Relaxed surfaces of Mn5Al8 (R3m)

Miller indices refer to the conventional cell with roughly a = 12.6 Å, c = 7.7 Å. A slab's termination, or an adsorbate's site, needn't be the most stable one. Unless it was free, the lattice is the bulk crystal's, which may come from another functional.

A (10-11) slab (32 Al and 20 Mn atoms, net moment 6.9 μB), relaxed in RPBE with the first 26 atoms held:
52
Lattice="7.8185 0 0 -2.637 7.4331 0 0 0 26.4848" pbc="T T F"
Al 1.366 1.918 5.857
Al 0.286 4.444 5.942
Al 4.073 1.707 5.968
Al 5.156 4.818 6.128
Al 2.704 6.508 6.12
Al 6.601 2.089 6.462
Al -0.236 6.935 6.454
Mn 2.749 3.913 6.697
Al 0.346 0.458 8.109
Mn 4.839 3.074 8.116
Mn 2.751 1.425 8.192
Mn 0.534 3.11 8.179
Mn 1.253 5.645 8.161
Mn 4.032 5.817 8.311
Al 5.187 0.537 8.5
Al -1.23 5.072 8.468
Mn 2.591 3.711 9.114
Al 6.612 2.469 9.996
Al 0.06 7.069 10.041
Mn 1.304 1.811 10.287
Al 4.77 4.408 10.318
Al 2.505 5.981 10.317
Mn 4.048 1.949 10.502
Mn 0.452 4.537 10.529
Al 4.995 7.189 10.589
Al 2.497 3.601 11.711
Al 5.561 0.752 12.287
Al -1.151 5.549 12.285
Al 2.552 1 12.48
Al 0.065 2.74 12.454
Al 4 5.711 12.572
Al 5.018 3.237 12.838
Al 1.354 5.899 12.906
Mn 0.169 0.262 13.203
Mn 6.517 1.982 14.491
Al 2.949 4.19 14.538
Mn 5.388 5.227 14.544
Mn -0.391 6.821 14.533
Mn 3.176 6.864 14.575
Mn 1.431 2.036 14.682
Al 4.003 1.331 14.865
Al -0.033 4.23 14.864
Mn 0.077 0.091 15.535
Al 5.274 3.405 16.409
Al 1.427 6.126 16.378
Mn 3.914 5.591 16.582
Mn -1.173 5.702 16.697
Mn 5.728 0.751 16.777
Al 2.299 0.709 16.92
Al -0.05 2.345 16.921
Al 2.424 3.433 17.01
Al 5.155 7.219 18.096

A (10-11) slab with H added as an adsorbate (32 Al, 1 H and 20 Mn atoms, net moment 7.2 μB), relaxed in RPBE with the first 26 atoms held:
53
Lattice="7.8185 0 0 -2.637 7.4331 0 0 0 26.4848" pbc="T T F"
Al 5.117 7.252 5.893
Al 2.387 3.471 6.966
Al 2.276 0.725 7.061
Al -0.07 2.32 7.079
Mn 5.691 0.769 7.202
Mn -1.218 5.72 7.269
Mn 3.887 5.613 7.404
Al 5.227 3.41 7.506
Al 1.391 6.137 7.583
Mn 0.05 0.073 8.472
Al 3.966 1.368 9.111
Al -0.011 4.232 9.083
Mn 1.414 2.051 9.271
Al 2.948 4.198 9.437
Mn 5.41 5.138 9.416
Mn 3.085 6.872 9.41
Mn 6.495 1.979 9.474
Mn -0.383 6.807 9.487
Mn 0.186 0.248 10.809
Al 1.329 5.888 11.149
Al 5.022 3.208 11.166
Al 3.994 5.695 11.404
Al 2.538 1.024 11.492
Al 0.079 2.759 11.509
Al 5.564 0.739 11.711
Al -1.165 5.513 11.709
Al 2.505 3.607 12.279
Al 5.01 7.194 13.385
Mn 4.054 1.944 13.468
Mn 0.441 4.53 13.479
Mn 1.302 1.828 13.691
Al 4.78 4.41 13.665
Al 2.506 6.012 13.655
Al 6.622 2.45 14.038
Al 0.044 7.102 14.005
Mn 2.583 3.729 14.863
Al 5.117 0.526 15.51
Al -1.209 5.025 15.513
Mn 4.051 5.829 15.654
Al 0.334 0.496 15.825
Mn 2.694 1.516 15.841
Mn 0.593 3.105 15.807
Mn 1.261 5.606 15.793
Mn 4.805 3.071 15.859
Mn 2.751 3.91 17.257
Al 6.653 2.18 17.411
Al -0.193 6.961 17.405
Al 2.706 6.472 17.844
Al 5.133 4.823 17.851
Al 4.121 1.693 18.007
Al 0.294 4.497 17.952
Al 1.405 1.976 18.107
H -0.085 1.487 18.83

A (10-11) slab with H added as an adsorbate (32 Al, 1 H and 20 Mn atoms, net moment 8.5 μB), relaxed in RPBE with the first 26 atoms held:
53
Lattice="7.8185 0 0 -2.637 7.4331 0 0 0 26.4848" pbc="T T F"
Al 5.117 7.252 5.893
Al 2.387 3.471 6.966
Al 2.276 0.725 7.061
Al -0.07 2.32 7.079
Mn 5.691 0.769 7.202
Mn -1.218 5.72 7.269
Mn 3.887 5.613 7.404
Al 5.227 3.41 7.506
Al 1.391 6.137 7.583
Mn 0.05 0.073 8.472
Al 3.966 1.368 9.111
Al -0.011 4.232 9.083
Mn 1.414 2.051 9.271
Al 2.948 4.198 9.437
Mn 5.41 5.138 9.416
Mn 3.085 6.872 9.41
Mn 6.495 1.979 9.474
Mn -0.383 6.807 9.487
Mn 0.186 0.248 10.809
Al 1.329 5.888 11.149
Al 5.022 3.208 11.166
Al 3.994 5.695 11.404
Al 2.538 1.024 11.492
Al 0.079 2.759 11.509
Al 5.564 0.739 11.711
Al -1.165 5.513 11.709
Al 2.508 3.602 12.285
Al 5.003 7.193 13.395
Mn 4.061 1.943 13.474
Mn 0.445 4.53 13.468
Mn 1.303 1.806 13.682
Al 4.802 4.408 13.664
Al 2.514 5.98 13.664
Al 6.63 2.451 14.044
Al 0.057 7.072 13.954
Mn 2.614 3.711 14.872
Al 5.171 0.525 15.479
Al -1.205 5.032 15.53
Mn 4.035 5.801 15.685
Mn 2.736 1.429 15.807
Mn 0.619 3.112 15.805
Mn 1.266 5.643 15.828
Al 0.337 0.464 15.855
Mn 4.796 3.069 15.861
Al 6.613 2.213 17.441
Mn 2.788 3.886 17.395
Al -0.237 6.954 17.525
Al 5.169 4.838 17.85
Al 2.695 6.468 17.876
Al 4.129 1.648 17.958
Al 0.329 4.47 18.033
Al 1.324 1.889 18.068
H 2.99 2.917 18.828

A (10-11) slab with H added as an adsorbate (32 Al, 1 H and 20 Mn atoms, net moment 6.9 μB), relaxed in RPBE with the first 26 atoms held:
53
Lattice="7.8185 0 0 -2.637 7.4331 0 0 0 26.4848" pbc="T T F"
Al 1.366 1.918 5.857
Al 0.286 4.444 5.942
Al 4.073 1.707 5.968
Al 5.156 4.818 6.128
Al 2.704 6.508 6.12
Al 6.601 2.089 6.462
Al -0.236 6.935 6.454
Mn 2.749 3.913 6.697
Al 0.346 0.458 8.109
Mn 4.839 3.074 8.116
Mn 2.751 1.425 8.192
Mn 0.534 3.11 8.179
Mn 1.253 5.645 8.161
Mn 4.032 5.817 8.311
Al 5.187 0.537 8.5
Al -1.23 5.072 8.468
Mn 2.591 3.711 9.114
Al 6.612 2.469 9.996
Al 0.06 7.069 10.041
Mn 1.304 1.811 10.287
Al 4.77 4.408 10.318
Al 2.505 5.981 10.317
Mn 4.048 1.949 10.502
Mn 0.452 4.537 10.529
Al 4.995 7.189 10.589
Al 2.497 3.601 11.711
Al 5.564 0.759 12.284
Al -1.152 5.55 12.289
Al 2.556 1.006 12.478
Al 0.063 2.739 12.454
Al 4.003 5.712 12.567
Al 5.019 3.246 12.856
Al 1.358 5.898 12.9
Mn 0.173 0.267 13.19
Mn 6.517 1.977 14.497
Mn -0.386 6.824 14.516
Al 2.954 4.207 14.553
Mn 5.365 5.255 14.562
Mn 3.193 6.871 14.565
Mn 1.437 2.05 14.683
Al 4.013 1.346 14.86
Al -0.058 4.232 14.852
Mn 0.086 0.099 15.508
Al 1.424 6.116 16.324
Al 5.274 3.42 16.418
Mn 3.899 5.606 16.623
Mn 5.746 0.759 16.748
Mn -1.175 5.706 16.682
Al 2.322 0.714 16.903
Al -0.053 2.359 16.914
Al 2.424 3.44 17.015
H 3.277 6.708 17.844
Al 5.206 7.251 18.055

A (10-11) slab (32 Al and 20 Mn atoms, net moment 5.4 μB), relaxed in RPBE with the first 26 atoms held:
52
Lattice="7.8185 0 0 -2.637 7.4331 0 0 0 26.4848" pbc="T T F"
Al 5.117 7.252 5.893
Al 2.387 3.471 6.966
Al 2.276 0.725 7.061
Al -0.07 2.32 7.079
Mn 5.691 0.769 7.202
Mn -1.218 5.72 7.269
Mn 3.887 5.613 7.404
Al 5.227 3.41 7.506
Al 1.391 6.137 7.583
Mn 0.05 0.073 8.472
Al 3.966 1.368 9.111
Al -0.011 4.232 9.083
Mn 1.414 2.051 9.271
Al 2.948 4.198 9.437
Mn 5.41 5.138 9.416
Mn 3.085 6.872 9.41
Mn 6.495 1.979 9.474
Mn -0.383 6.807 9.487
Mn 0.186 0.248 10.809
Al 1.329 5.888 11.149
Al 5.022 3.208 11.166
Al 3.994 5.695 11.404
Al 2.538 1.024 11.492
Al 0.079 2.759 11.509
Al 5.564 0.739 11.711
Al -1.165 5.513 11.709
Al 2.504 3.604 12.276
Al 5.015 7.188 13.403
Mn 4.053 1.937 13.461
Mn 0.438 4.536 13.486
Mn 1.301 1.822 13.681
Al 4.783 4.405 13.665
Al 2.511 6.012 13.655
Al 6.613 2.436 14.024
Al 0.04 7.103 14.004
Mn 2.595 3.729 14.841
Al 5.125 0.519 15.514
Al -1.231 5.03 15.531
Mn 4.05 5.824 15.655
Mn 2.716 1.547 15.801
Mn 0.6 3.134 15.78
Mn 4.8 3.058 15.842
Mn 1.241 5.581 15.792
Al 0.341 0.492 15.867
Mn 2.745 3.887 17.214
Al 6.624 2.178 17.414
Al -0.201 6.979 17.425
Al 2.704 6.446 17.835
Al 5.122 4.766 17.851
Al 4.096 1.717 17.99
Al 0.287 4.472 17.986
Al 1.361 1.93 18.101

A (10-11) slab with S added as an adsorbate (32 Al, 20 Mn and 1 S atoms, net moment 9.6 μB), relaxed in RPBE with the first 26 atoms held:
53
Lattice="7.8185 0 0 -2.637 7.4331 0 0 0 26.4848" pbc="T T F"
Al 5.117 7.252 5.893
Al 2.387 3.471 6.966
Al 2.276 0.725 7.061
Al -0.07 2.32 7.079
Mn 5.691 0.769 7.202
Mn -1.218 5.72 7.269
Mn 3.887 5.613 7.404
Al 5.227 3.41 7.506
Al 1.391 6.137 7.583
Mn 0.05 0.073 8.472
Al 3.966 1.368 9.111
Al -0.011 4.232 9.083
Mn 1.414 2.051 9.271
Al 2.948 4.198 9.437
Mn 5.41 5.138 9.416
Mn 3.085 6.872 9.41
Mn 6.495 1.979 9.474
Mn -0.383 6.807 9.487
Mn 0.186 0.248 10.809
Al 1.329 5.888 11.149
Al 5.022 3.208 11.166
Al 3.994 5.695 11.404
Al 2.538 1.024 11.492
Al 0.079 2.759 11.509
Al 5.564 0.739 11.711
Al -1.165 5.513 11.709
Al 2.503 3.605 12.277
Al 5.006 7.187 13.406
Mn 4.054 1.939 13.477
Mn 0.449 4.533 13.465
Mn 1.307 1.811 13.692
Al 4.776 4.407 13.659
Al 2.502 5.994 13.671
Al 0.055 7.073 13.945
Al 6.621 2.467 14.008
Mn 2.585 3.722 14.865
Al 5.191 0.537 15.502
Al -1.22 5.053 15.49
Mn 4.059 5.82 15.639
Mn 2.766 1.398 15.816
Mn 0.561 3.114 15.832
Mn 4.818 3.06 15.844
Al 0.321 0.487 15.854
Mn 1.256 5.694 15.854
Mn 2.732 3.936 17.245
Al 6.577 2.221 17.483
Al -0.363 6.921 17.479
Al 5.141 4.764 17.806
Al 2.824 6.381 17.83
Al 3.981 1.912 18.003
Al 1.373 1.96 18.074
Al 0.339 4.495 18.055
S 5.605 0.829 19.235

A (10-11) slab with S added as an adsorbate (32 Al, 20 Mn and 1 S atoms, net moment 9.5 μB), relaxed in RPBE with the first 26 atoms held:
53
Lattice="7.8185 0 0 -2.637 7.4331 0 0 0 26.4848" pbc="T T F"
Al 5.117 7.252 5.893
Al 2.387 3.471 6.966
Al 2.276 0.725 7.061
Al -0.07 2.32 7.079
Mn 5.691 0.769 7.202
Mn -1.218 5.72 7.269
Mn 3.887 5.613 7.404
Al 5.227 3.41 7.506
Al 1.391 6.137 7.583
Mn 0.05 0.073 8.472
Al 3.966 1.368 9.111
Al -0.011 4.232 9.083
Mn 1.414 2.051 9.271
Al 2.948 4.198 9.437
Mn 5.41 5.138 9.416
Mn 3.085 6.872 9.41
Mn 6.495 1.979 9.474
Mn -0.383 6.807 9.487
Mn 0.186 0.248 10.809
Al 1.329 5.888 11.149
Al 5.022 3.208 11.166
Al 3.994 5.695 11.404
Al 2.538 1.024 11.492
Al 0.079 2.759 11.509
Al 5.564 0.739 11.711
Al -1.165 5.513 11.709
Al 2.508 3.601 12.284
Al 5.001 7.185 13.41
Mn 4.059 1.943 13.473
Mn 0.445 4.532 13.464
Mn 1.308 1.803 13.69
Al 4.789 4.398 13.685
Al 2.513 5.977 13.662
Al 0.068 7.079 13.938
Al 6.618 2.445 13.996
Mn 2.586 3.711 14.879
Al 5.183 0.529 15.462
Al -1.219 5.078 15.543
Mn 4.045 5.832 15.646
Mn 2.764 1.429 15.814
Mn 0.506 3.098 15.812
Mn 1.244 5.653 15.809
Al 0.396 0.425 15.86
Mn 4.903 3.074 15.904
Mn 2.792 3.877 17.221
Al 6.642 1.953 17.49
Al -0.133 6.95 17.54
Al 5.002 4.86 17.825
Al 2.684 6.469 17.813
Al 4.116 1.747 18.028
Al 0.51 4.422 18
Al 1.41 1.931 18.089
S -1.095 5.529 19.264

A (10-11) slab (32 Al and 20 Mn atoms, net moment 9.3 μB), relaxed in RPBE with the first 26 atoms held:
52
Lattice="7.8185 0 0 -2.637 7.4331 0 0 0 26.4848" pbc="T T F"
Al 5.117 7.252 5.893
Al 2.387 3.471 6.966
Al 2.276 0.725 7.061
Al -0.07 2.32 7.079
Mn 5.691 0.769 7.202
Mn -1.218 5.72 7.269
Mn 3.887 5.613 7.404
Al 5.227 3.41 7.506
Al 1.391 6.137 7.583
Mn 0.05 0.073 8.472
Al 3.966 1.368 9.111
Al -0.011 4.232 9.083
Mn 1.414 2.051 9.271
Al 2.948 4.198 9.437
Mn 5.41 5.138 9.416
Mn 3.085 6.872 9.41
Mn 6.495 1.979 9.474
Mn -0.383 6.807 9.487
Mn 0.186 0.248 10.809
Al 1.329 5.888 11.149
Al 5.022 3.208 11.166
Al 3.994 5.695 11.404
Al 2.538 1.024 11.492
Al 0.079 2.759 11.509
Al 5.564 0.739 11.711
Al -1.165 5.513 11.709
Al 2.509 3.601 12.284
Al 5.001 7.192 13.412
Mn 4.058 1.934 13.48
Mn 0.445 4.529 13.464
Mn 1.303 1.805 13.687
Al 4.794 4.407 13.67
Al 2.512 5.986 13.664
Al 0.048 7.063 13.945
Al 6.622 2.449 14.023
Mn 2.601 3.709 14.871
Al 5.186 0.528 15.496
Al -1.222 5.05 15.539
Mn 4.036 5.811 15.678
Mn 2.755 1.417 15.789
Mn 0.569 3.104 15.812
Mn 1.258 5.639 15.821
Al 0.352 0.453 15.89
Mn 4.821 3.068 15.864
Mn 2.759 3.908 17.3
Al 6.606 2.123 17.501
Al -0.228 6.931 17.531
Al 5.155 4.805 17.866
Al 2.702 6.497 17.873
Al 4.083 1.695 18.016
Al 1.376 1.912 18.124
Al 0.309 4.443 18.055

A (10-11) slab with S added as an adsorbate (32 Al, 20 Mn and 1 S atoms, net moment 5.2 μB), relaxed in RPBE with the first 26 atoms held:
53
Lattice="7.8185 0 0 -2.637 7.4331 0 0 0 26.4848" pbc="T T F"
Al 5.117 7.252 5.893
Al 2.387 3.471 6.966
Al 2.276 0.725 7.061
Al -0.07 2.32 7.079
Mn 5.691 0.769 7.202
Mn -1.218 5.72 7.269
Mn 3.887 5.613 7.404
Al 5.227 3.41 7.506
Al 1.391 6.137 7.583
Mn 0.05 0.073 8.472
Al 3.966 1.368 9.111
Al -0.011 4.232 9.083
Mn 1.414 2.051 9.271
Al 2.948 4.198 9.437
Mn 5.41 5.138 9.416
Mn 3.085 6.872 9.41
Mn 6.495 1.979 9.474
Mn -0.383 6.807 9.487
Mn 0.186 0.248 10.809
Al 1.329 5.888 11.149
Al 5.022 3.208 11.166
Al 3.994 5.695 11.404
Al 2.538 1.024 11.492
Al 0.079 2.759 11.509
Al 5.564 0.739 11.711
Al -1.165 5.513 11.709
Al 2.504 3.601 12.268
Al 5.016 7.193 13.396
Mn 4.052 1.95 13.464
Mn 0.44 4.529 13.48
Al 2.518 5.99 13.649
Mn 1.313 1.824 13.696
Al 4.792 4.398 13.669
Al 6.62 2.436 14.018
Al 0.061 7.108 13.984
Mn 2.599 3.719 14.829
Al 5.138 0.518 15.468
Al -1.22 5.042 15.527
Mn 4.056 5.83 15.624
Al 0.392 0.454 15.844
Mn 2.746 1.535 15.81
Mn 0.585 3.135 15.778
Mn 1.234 5.609 15.79
Mn 4.859 3.068 15.869
Mn 2.79 3.853 17.114
Al 6.674 2.074 17.367
Al -0.134 6.97 17.457
Al 4.989 4.829 17.797
Al 2.689 6.424 17.778
Al 4.143 1.721 17.968
Al 0.528 4.428 17.965
Al 1.405 1.927 18.062
S -1.087 5.526 19.206

A (10-11) slab (32 Al and 20 Mn atoms, net moment 14.3 μB), relaxed in r2SCAN with the first 18 atoms held:
52
Lattice="7.8404 0 0 -2.6689 7.4716 0 0 0 25.9167" pbc="T T F"
Mn 0.198 0.298 11.01
Al 4.982 3.195 11.318
Al 1.276 5.841 11.333
Al 3.953 5.723 11.523
Al 2.64 1.041 11.555
Al 0.016 2.884 11.561
Al -1.243 5.544 11.837
Al 5.533 0.712 11.863
Al 2.466 3.614 12.355
Mn 4.02 1.936 13.602
Mn 0.374 4.566 13.561
Al 4.921 7.143 13.587
Mn 1.244 1.768 13.717
Al 4.751 4.431 13.768
Al 2.462 5.986 13.782
Al 6.568 2.444 13.983
Al 0.015 7.107 13.98
Mn 2.547 3.707 14.962
Mn 5.578 0.812 7.131
Al 2.336 3.476 7.111
Al 2.324 0.778 7.176
Al -0.099 2.347 7.176
Mn -1.173 5.607 7.171
Mn 3.86 5.613 7.285
Al 1.358 6.146 7.545
Al 5.212 3.413 7.569
Mn 0.063 0.021 8.361
Al 0.029 4.281 9.128
Al 3.969 1.532 9.209
Mn 1.43 2.109 9.383
Mn 6.514 2.037 9.527
Mn 5.398 5.146 9.541
Mn -0.326 6.847 9.537
Mn 2.99 6.929 9.512
Al 2.926 4.239 9.555
Al 5.157 0.526 15.596
Al -1.293 5.137 15.625
Al 0.308 0.527 15.906
Mn 2.71 1.385 15.941
Mn 0.411 3.103 15.933
Mn 1.175 5.719 15.925
Mn 4.846 3.054 15.965
Mn 3.988 5.859 15.959
Mn 2.704 3.893 17.49
Al 6.542 2.049 17.647
Al -0.401 6.919 17.653
Al 5.309 4.489 18.1
Al 2.247 6.575 18.122
Al 3.995 1.706 18.199
Al 1.273 1.864 18.213
Al 0.231 4.426 18.191
Al 4.841 7.095 18.422

A (11-20) slab (32 Al and 20 Mn atoms, net moment 15.3 μB), relaxed in r2SCAN:
52
Lattice="7.8919 0 0 2.6733 7.4701 0 0 0 25.4872" pbc="T T F"
Al 3.576 3.947 7.149
Al 3.155 1.254 7.166
Mn 8.282 1.316 7.246
Al 7.098 6.082 7.211
Al 6.203 3.435 7.268
Mn 9.882 6.132 7.265
Al 5.836 0.791 7.967
Al 8.869 3.803 7.978
Mn 4.5 6.5 7.962
Mn 0.027 0.024 9.523
Al 3.676 0.008 9.498
Mn 1.882 1.85 9.511
Al 4.405 2.645 9.498
Al 8.568 5.946 9.539
Mn 7.135 2.561 9.565
Mn 2.962 4.842 9.588
Al 5.857 4.828 9.64
Al 5.851 0.809 10.921
Mn 4.487 6.615 11.024
Al 8.962 3.775 11.129
Al 3.158 1.352 11.78
Mn 8.261 1.369 11.774
Al 7.039 6.176 11.805
Mn 9.75 6.16 11.766
Al 6.355 3.242 11.991
Al 3.757 4.224 11.95
Al 6.366 0.489 13.537
Al 3.746 6.977 13.496
Al 1.757 2.441 13.682
Mn 4.468 2.425 13.721
Mn 5.652 5.104 13.714
Al 8.441 5.087 13.707
Al 3.679 0.04 14.358
Mn 7.096 2.88 14.463
Al 3.241 4.544 14.567
Al 0.575 1.093 15.847
Mn 5.572 1.107 15.899
Al 3.285 2.211 15.948
Mn 4.525 6.296 15.922
Al 8.958 3.743 15.989
Mn 5.31 3.76 15.964
Mn 7.165 5.585 15.976
Al 9.688 6.38 15.99
Al 3.586 0.068 17.509
Mn 7.109 2.765 17.525
Al 3.226 4.526 17.52
Mn 4.599 2.397 18.222
Mn 5.672 5.051 18.241
Al 3.594 7.17 18.22
Al 6.185 0.212 18.339
Al 1.816 2.347 18.276
Al 8.438 4.989 18.322

A (01-12) slab (48 Al and 30 Mn atoms, net moment 19 μB), relaxed in r2SCAN with the first 33 atoms held:
78
Lattice="7.8404 0 0 -0.1239 12.8941 0 0 0 27.7526" pbc="T T F"
Mn 5.669 0.045 11.433
Al 0.019 4.031 11.443
Al -0.029 8.882 11.449
Al 2.206 0.03 11.68
Al 2.922 4.178 11.854
Al 2.864 8.75 11.88
Al 1.276 6.455 12.586
Mn 1.448 2.28 12.729
Al 3.953 6.447 12.81
Mn 1.351 10.678 12.777
Al 3.998 1.622 12.874
Mn 6.491 2.27 12.926
Al 3.899 11.308 12.856
Mn 6.416 10.59 12.961
Mn -0.122 12.891 13.075
Al 6.598 6.449 13.171
Al 4.982 4.153 13.892
Al 4.921 8.707 13.893
Mn 5.49 12.883 14.198
Al 0.016 4.005 14.257
Al 0.015 8.872 14.251
Mn 2.238 12.852 14.273
Al 2.466 5.034 14.582
Al 2.462 7.801 14.638
Mn 0.198 1.487 15.067
Mn 0.106 11.345 15.102
Al 2.64 2.403 15.169
Mn 0.374 6.459 15.153
Al 2.564 10.446 15.164
Al 4.751 6.445 15.4
Al 5.533 2.271 15.6
Al 5.467 10.593 15.575
Al 3.821 12.87 16.307
Al 5.251 5.09 7.088
Al 5.196 7.791 7.095
Mn 2.961 6.462 7.698
Al 7.558 6.454 7.795
Mn 6.666 8.803 9.04
Mn 6.684 4.21 9.075
Mn 3.893 4.222 9.176
Al 1.389 4.853 9.19
Al 1.37 8.1 9.168
Mn 3.879 8.73 9.165
Mn 5.265 6.417 9.344
Al 2.372 2.298 10.132
Al 2.317 10.649 10.148
Al 5.246 2.485 10.524
Mn 7.564 6.449 10.545
Mn 2.986 6.485 10.479
Al 5.161 10.455 10.552
Al 7.651 11.502 10.696
Al 7.746 1.39 10.764
Mn 5.411 4.942 11.415
Mn 5.37 7.95 11.367
Mn 3.982 8.682 16.429
Mn 4.004 4.195 16.477
Al 6.543 4.76 16.542
Al 6.497 8.151 16.588
Mn 1.182 8.674 16.625
Mn 1.226 4.113 16.653
Mn 2.541 6.414 16.759
Al 6.428 12.843 16.776
Al 1.374 12.875 16.974
Al 7.651 2.142 17.617
Al 7.704 10.661 17.651
Mn 0.306 6.409 17.805
Al 2.748 10.536 17.836
Al 2.744 2.331 17.88
Mn 4.915 6.39 17.992
Al 5.186 3.782 18.73
Mn 2.538 7.933 18.713
Mn 2.675 4.933 18.793
Al 4.967 8.959 18.845
Al 0.038 4.225 19.078
Al 7.659 8.535 19.15
Al 6.454 6.194 20.239
Al 1.18 6.48 20.424
Al 3.949 6.702 20.428

A (02-21) slab (48 Al and 30 Mn atoms, net moment 22.9 μB), relaxed in r2SCAN with the first 32 atoms held:
78
Lattice="9.0868 0 0 0.0367 9.1124 0 0 0 28.0727" pbc="T T F"
Mn 7.194 8.687 11.513
Mn 3.841 5.127 11.683
Al 6.829 2.069 11.847
Al 1.159 5.527 11.88
Al 3.425 7.799 11.898
Mn 0.734 8.16 12.081
Al 4.25 2.672 12.422
Al 6.197 4.638 12.48
Al 2.232 0.967 12.987
Al 7.926 6.649 12.983
Al 5.337 0.304 13.312
Al 8.549 3.533 13.303
Mn 2.036 3.599 13.42
Mn 5.285 6.82 13.389
Al 8.188 0.675 13.674
Mn 2.638 6.254 13.905
Mn 4.372 4.499 14.28
Al 6.221 2.664 14.421
Al 0.815 8.084 14.656
Mn 6.964 5.114 14.849
Mn 3.754 1.966 14.879
Al 0.428 5.226 15
Al 3.645 8.476 15.013
Al 1.102 2.083 15.296
Al 6.754 7.785 15.274
Mn 4.731 6.245 16.026
Mn 2.57 4.113 16.056
Mn 8.304 0.553 16.226
Al 5.622 0.953 16.423
Al 7.887 3.225 16.441
Al 2.242 6.607 16.39
Mn 5.197 3.586 16.624
Mn 8.23 0.673 7.304
Al 8.018 3.375 7.555
Mn 5.456 3.509 7.594
Al 5.477 0.967 7.651
Al 1.671 0.124 7.823
Al 8.897 7.2 7.751
Al 3.239 2.38 8.324
Al 6.73 5.627 8.367
Al 0.953 4.839 8.629
Al 4.108 7.98 8.653
Mn 0.761 2.247 8.878
Al 3.766 5.254 8.937
Mn 6.707 8.178 8.892
Mn 7.233 1.687 9.434
Al 1.823 7.145 9.744
Mn 9.058 9.01 9.754
Al 5.364 3.554 10.129
Mn 2.456 0.559 10.29
Mn 8.372 6.544 10.335
Al 5.013 0.65 10.441
Al 8.237 3.943 10.424
Al 2.218 3.296 10.729
Al 5.7 6.666 10.733
Mn 0.224 1.707 11.473
Al 8.762 7.193 16.937
Al 1.558 0.027 17.026
Al 3.28 2.037 17.44
Al 6.741 5.494 17.489
Mn 0.631 2.238 17.928
Al 0.798 4.853 17.928
Al 3.964 8.034 17.946
Mn 6.542 8.16 17.934
Al 3.578 5.232 18.278
Mn 7.102 1.707 18.453
Mn 8.869 8.988 18.845
Al 1.658 7.189 19.093
Mn 2.304 0.601 19.398
Al 5.257 3.659 19.414
Mn 8.22 6.54 19.364
Al 4.863 0.875 19.451
Al 8.021 3.975 19.55
Al 2.337 3.222 19.695
Al 5.631 6.512 19.746
Mn 0.058 1.74 20.471
Mn 7.028 8.84 20.563
Al 6.659 2.279 21.139
